Relaxed structures from a DFT study of the etch step Br2(g) → Br (on 1 Ge) + Br (on 1 Si) (Br2 breaking its Br-Br bond) on bare Si0.5Ge0.5(100), with buckled dimers (p(2×2))

They can include metastable forms, forms that only their symmetry keeps from distorting, and reference structures, such as a clean host or a free molecule. Many lattices were held, and may come from another functional. Learned potentials proposed many of the starting structures, and made any amorphous part.

A slab (2 Br, 28 Ge, 16 H and 28 Si atoms), relaxed in r2SCAN+rVV10 with the first 32 atoms held:
74
Lattice="11.0667 0 0 0 11.0667 0 0 0 27.5" pbc="T T F"
H 3.598 0.842 6.015
H 9.121 0.841 6.005
H 4.704 1.916 6.021
H 10.257 1.954 6.036
H 0.807 3.582 6.037
H 6.372 3.599 6.017
H 1.93 4.685 6.029
H 7.483 4.721 6.046
H 9.133 6.326 6.044
H 3.584 6.371 6
H 4.724 7.489 6.036
H 10.237 7.505 6.044
H 0.831 9.102 6.049
H 6.342 9.119 6.042
H 1.928 10.234 6.017
H 7.467 10.225 6.018
Ge 2.767 0 6.959
Ge 8.3 0 6.959
Si 0 2.767 6.959
Ge 5.533 2.767 6.959
Ge 2.767 5.533 6.959
Si 8.3 5.533 6.959
Si 0 8.3 6.959
Si 5.533 8.3 6.959
Si 1.383 1.383 8.343
Ge 6.917 1.383 8.343
Si 4.15 4.15 8.343
Ge 9.683 4.15 8.343
Si 1.383 6.917 8.343
Si 6.917 6.917 8.343
Ge 4.15 9.683 8.343
Ge 9.683 9.683 8.343
Si 2.712 2.823 9.67
Si 0.046 5.519 9.699
Ge 5.548 5.515 9.733
Ge 2.766 8.263 9.743
Si 8.248 8.315 9.687
Si 5.541 11.061 9.721
Ge 11.064 0.043 9.765
Ge 8.349 2.72 9.796
Ge 4.1 1.407 10.991
Ge 9.65 6.9 10.981
Si 1.406 9.691 11.044
Si 1.346 4.133 11.13
Si 6.957 4.139 11.081
Ge 4.178 6.906 11.23
Ge 6.903 9.69 11.174
Si 9.728 1.388 11.26
Si 2.729 0.015 12.349
Ge 5.532 2.777 12.434
Si 8.277 5.546 12.385
Ge 11.022 8.348 12.363
Si 0.051 2.769 12.595
Ge 2.735 5.472 12.609
Si 5.56 8.299 12.635
Ge 8.343 11.049 12.676
Si 4.119 9.801 13.791
Si 1.495 1.339 13.856
Ge 9.596 4.17 13.91
Si 7.038 6.909 13.886
Ge 1.341 6.99 13.942
Si 9.695 9.521 13.963
Ge 6.978 1.518 14.068
Ge 4.077 4.011 14.068
Si 4.826 0.768 14.689
Si 6.199 4.871 14.671
Si 10.284 6.298 14.704
Si 0.416 10.648 15.01
Ge 2.239 8.978 15.062
Ge 8.644 7.901 15.51
Ge 3.077 2.242 15.554
Ge 7.885 3.314 15.577
Br 10.986 0.174 17.109
Br 2.883 8.446 17.244

A slab (2 Br, 28 Ge, 16 H and 28 Si atoms), relaxed in r2SCAN+rVV10 with the first 32 atoms held:
74
Lattice="11.0667 0 0 0 11.0667 0 0 0 27.5" pbc="T T F"
H 3.598 0.842 6.015
H 9.121 0.841 6.005
H 4.704 1.916 6.021
H 10.257 1.954 6.036
H 0.807 3.582 6.037
H 6.372 3.599 6.017
H 1.93 4.685 6.029
H 7.483 4.721 6.046
H 9.133 6.326 6.044
H 3.584 6.371 6
H 4.724 7.489 6.036
H 10.237 7.505 6.044
H 0.831 9.102 6.049
H 6.342 9.119 6.042
H 1.928 10.234 6.017
H 7.467 10.225 6.018
Ge 2.767 0 6.959
Ge 8.3 0 6.959
Si 0 2.767 6.959
Ge 5.533 2.767 6.959
Ge 2.767 5.533 6.959
Si 8.3 5.533 6.959
Si 0 8.3 6.959
Si 5.533 8.3 6.959
Si 1.383 1.383 8.343
Ge 6.917 1.383 8.343
Si 4.15 4.15 8.343
Ge 9.683 4.15 8.343
Si 1.383 6.917 8.343
Si 6.917 6.917 8.343
Ge 4.15 9.683 8.343
Ge 9.683 9.683 8.343
Si 5.532 -0.001 9.73
Si 2.712 2.824 9.671
Si 0.054 5.515 9.701
Ge 5.548 5.525 9.718
Ge 2.762 8.26 9.75
Si 8.236 8.325 9.685
Ge 0.01 0.021 9.771
Ge 8.347 2.727 9.79
Ge 4.087 1.411 11.005
Ge 9.642 6.904 10.96
Si 1.361 4.137 11.142
Si 6.938 4.143 11.064
Si 1.423 9.685 11.087
Si 9.735 1.381 11.229
Ge 4.186 6.901 11.221
Ge 6.891 9.685 11.185
Ge 5.568 2.762 12.411
Si 8.286 5.54 12.35
Ge 11.029 8.29 12.398
Si 2.779 11.042 12.404
Ge 8.312 0.039 12.65
Si 0.066 2.729 12.57
Ge 2.777 5.459 12.621
Si 5.502 8.336 12.651
Si 6.928 6.835 13.816
Si 1.532 1.369 13.89
Ge 9.593 4.114 13.851
Si 9.734 9.659 13.942
Si 4.074 9.785 13.892
Ge 6.884 1.504 14.021
Ge 1.531 7.083 13.991
Ge 4.085 3.953 14.065
Si 10.579 6.1 14.64
Si 0.763 10.391 14.637
Si 6.21 4.774 14.672
Ge 8.816 7.724 15.035
Si 4.99 0.506 15.11
Ge 7.905 3.242 15.549
Ge 2.45 8.851 15.503
Ge 3.163 2.186 15.578
Br 5.667 10.773 17.11
Br 8.482 7.897 17.335
